Relaxed structures: monolayer Sb2Te3 on Ru(0001)

The learned potential PET-MAD placed the sheet on the contact. DFT then relaxed the sheet and the contact's outer planes.

The sheet on a slab of the contact (Ru35Sb6Te9), relaxed in r2SCAN+rVV10:
50
Lattice="0 7.3843 0 -6.395 -3.6921 0 0 0 32.167" pbc="T T F"
Ru -4.568 -1.582 7.046
Ru 0 0 7.046
Ru -2.741 0.527 7.046
Ru -5.481 1.055 7.046
Ru -0.914 2.637 7.046
Ru -3.654 3.165 7.046
Ru -1.827 5.275 7.046
Ru -6.09 -2.11 9.041
Ru -1.523 -0.527 9.041
Ru -4.263 0 9.041
Ru -2.436 2.11 9.041
Ru -5.177 2.637 9.041
Ru -0.609 4.22 9.041
Ru -3.35 4.747 9.041
Ru -4.568 -1.582 11.148
Ru 0 0 11.148
Ru -2.741 0.527 11.148
Ru -5.481 1.055 11.148
Ru -0.914 2.637 11.148
Ru -3.654 3.165 11.148
Ru -1.827 5.275 11.148
Ru -6.09 -2.11 13.243
Ru -1.523 -0.527 13.243
Ru -4.263 0 13.243
Ru -2.436 2.11 13.243
Ru -5.177 2.637 13.243
Ru -0.609 4.22 13.243
Ru -3.35 4.747 13.243
Ru -0.914 2.637 15.247
Ru -6.384 -3.684 15.267
Ru -4.557 -1.576 15.26
Ru -2.741 0.515 15.26
Ru -5.494 1.06 15.266
Ru -3.652 3.151 15.266
Ru -1.838 5.28 15.26
Te -3.045 -1.055 17.445
Te -5.177 2.637 17.421
Te -0.913 2.638 17.808
Sb -5.176 0.192 19.427
Sb -0.9 0.167 19.426
Sb -3.059 3.861 19.426
Te -5.125 -2.181 21.349
Te -2.981 1.311 21.349
Te -1.03 5.092 21.35
Sb -3.044 -1.055 23.212
Sb -5.177 2.638 23.536
Sb -0.913 2.638 23.512
Te -3.055 3.714 25.149
Te -0.775 0.246 25.15
Te -5.308 0.263 25.151

The sheet on a slab of the contact (Ru42Sb6Te9), relaxed in r2SCAN+rVV10:
57
Lattice="0 7.3843 0 -6.395 -3.6921 0 0 0 34.268" pbc="T T F"
Ru -6.09 -2.11 7.058
Ru -1.523 -0.527 7.058
Ru -4.263 0 7.058
Ru -2.436 2.11 7.058
Ru -5.177 2.637 7.058
Ru -0.609 4.22 7.058
Ru -3.35 4.747 7.058
Ru -4.568 -1.582 9.047
Ru 0 0 9.047
Ru -2.741 0.527 9.047
Ru -5.481 1.055 9.047
Ru -0.914 2.637 9.047
Ru -3.654 3.165 9.047
Ru -1.827 5.275 9.047
Ru -6.09 -2.11 11.142
Ru -1.523 -0.527 11.142
Ru -4.263 0 11.142
Ru -2.436 2.11 11.142
Ru -5.177 2.637 11.142
Ru -0.609 4.22 11.142
Ru -3.35 4.747 11.142
Ru -4.568 -1.582 13.25
Ru 0 0 13.25
Ru -2.741 0.527 13.25
Ru -5.481 1.055 13.25
Ru -0.914 2.637 13.25
Ru -3.654 3.165 13.25
Ru -1.827 5.275 13.25
Ru -6.09 -2.11 15.337
Ru -1.523 -0.527 15.337
Ru -4.263 0 15.337
Ru -2.436 2.11 15.337
Ru -5.177 2.637 15.337
Ru -0.609 4.22 15.337
Ru -3.35 4.747 15.337
Ru -4.555 -1.576 17.342
Ru -2.741 0.514 17.342
Ru -5.494 1.065 17.346
Ru -0.914 2.637 17.332
Ru -3.656 3.149 17.346
Ru -6.38 3.698 17.346
Ru -1.839 5.282 17.342
Te -3.045 -1.055 19.536
Te -5.177 2.637 19.516
Te -0.913 2.637 19.902
Sb -5.173 0.195 21.526
Sb -0.899 0.163 21.525
Sb -3.063 3.862 21.525
Te -5.127 -2.175 23.448
Te -2.974 1.309 23.448
Te -1.034 5.087 23.449
Sb -3.044 -1.055 25.301
Sb -0.912 2.638 25.617
Sb -5.176 2.638 25.663
Te -0.769 0.25 27.265
Te -5.312 0.266 27.265
Te -3.054 3.709 27.264
